Relaxed surfaces of K2MgSn (Cmcm)

Miller indices refer to the conventional cell with roughly a = 11.1 Å, b = 10.5 Å, c = 5.2 Å. A slab's termination, or an adsorbate's site, needn't be the most stable one. Unless it was free, the lattice is the bulk crystal's, which may come from another functional.

A (100) slab (12 K, 6 Mg and 6 Sn atoms), relaxed in r2SCAN:
24
Lattice="5.1565 0 0 0 10.463 0 0 0 30.6555" pbc="T T F"
K 3.867 3.414 7.606
K 1.289 7.049 7.606
Mg 3.867 0.734 9.796
Sn 1.289 2.21 9.8
Sn 3.867 8.253 9.8
Mg 1.289 9.729 9.796
K 3.867 3.915 11.706
K 1.289 6.548 11.706
K 1.289 1.378 13.341
K 3.867 9.085 13.341
Sn 3.867 3.034 15.328
Mg 1.289 4.466 15.328
Mg 3.867 5.997 15.328
Sn 1.289 7.429 15.328
K 1.289 1.378 17.314
K 3.867 9.085 17.314
K 3.867 3.915 18.95
K 1.289 6.548 18.95
Mg 3.867 0.734 20.86
Sn 1.289 2.21 20.855
Sn 3.867 8.253 20.855
Mg 1.289 9.729 20.86
K 3.867 3.414 23.049
K 1.289 7.049 23.049

A (010) slab (12 K, 6 Mg and 6 Sn atoms), relaxed in r2SCAN with the first 8 atoms held:
24
Lattice="5.1565 0 0 0 11.1164 0 0 0 29.6882" pbc="T T F"
Mg 1.289 5.558 13.012
K 3.867 1.99 13.585
K 3.867 9.127 13.585
Sn 3.867 5.558 14.431
Sn 1.289 0 15.257
K 1.289 3.569 16.103
K 1.289 7.548 16.103
Mg 3.867 0 16.677
Mg 1.289 0 8.175
K 3.867 3.491 8.227
K 3.867 7.626 8.227
Sn 3.867 0 9.29
Sn 1.289 5.558 10.028
K 1.289 2.097 10.985
K 1.289 9.019 10.985
Mg 3.867 5.558 11.405
Mg 1.289 0 18.283
K 3.867 3.461 18.703
K 3.867 7.656 18.703
Sn 3.867 0 19.66
Sn 1.289 5.558 20.399
K 1.289 2.068 21.461
Mg 3.867 5.558 21.514
K 1.289 9.049 21.461

A (110) slab (8 K, 4 Mg and 4 Sn atoms), relaxed in r2SCAN with the first 6 atoms held:
16
Lattice="5.1565 0 0 0 7.633 0 0 0 30.0461" pbc="T T F"
K 1.289 3.99 12.672
Sn 3.867 6.585 12.817
K 3.867 2.131 14.647
K 1.289 6.888 15.399
Sn 1.289 2.433 17.229
K 3.867 5.028 17.374
K 1.289 0.375 6.978
K 3.867 4.61 9.533
Sn 1.289 2.06 9.803
Mg 3.867 0.962 10.581
Mg 1.289 7.524 11.768
Mg 3.867 1.494 18.278
Mg 1.289 0.423 19.465
Sn 3.867 6.958 20.243
K 1.289 4.408 20.513
K 3.867 1.01 23.068

A (130) slab (16 K, 8 Mg and 8 Sn atoms), relaxed in r2SCAN with the first 12 atoms held:
32
Lattice="5.1565 0 0 0 17.476 0 0 0 28.4192" pbc="T T F"
K 1.289 4.475 11.847
Sn 1.289 8.134 12.108
Sn 3.867 13.684 12.983
K 3.867 17.343 13.244
Mg 3.867 7.709 13.462
K 1.289 11.285 13.984
K 3.867 3.663 14.435
Mg 1.289 7.24 14.957
K 1.289 15.082 15.175
Sn 1.289 1.264 15.436
Sn 3.867 6.815 16.311
K 3.867 10.473 16.572
K 1.289 12.173 7.497
K 3.867 17.334 7.523
Mg 1.289 3.386 8.485
Sn 1.289 15.176 8.91
Sn 3.867 3.054 9.551
K 3.867 6.725 9.69
Mg 3.867 14.559 10.104
K 1.289 0.671 10.692
K 3.867 10.61 11.044
Mg 1.289 14.097 11.627
Mg 3.867 0.851 16.792
K 1.289 4.339 17.375
K 3.867 14.278 17.727
Mg 1.289 0.39 18.316
K 1.289 8.224 18.729
Sn 1.289 11.894 18.868
Sn 3.867 17.248 19.509
Mg 3.867 11.563 19.935
K 3.867 2.776 20.923
K 1.289 15.091 20.896
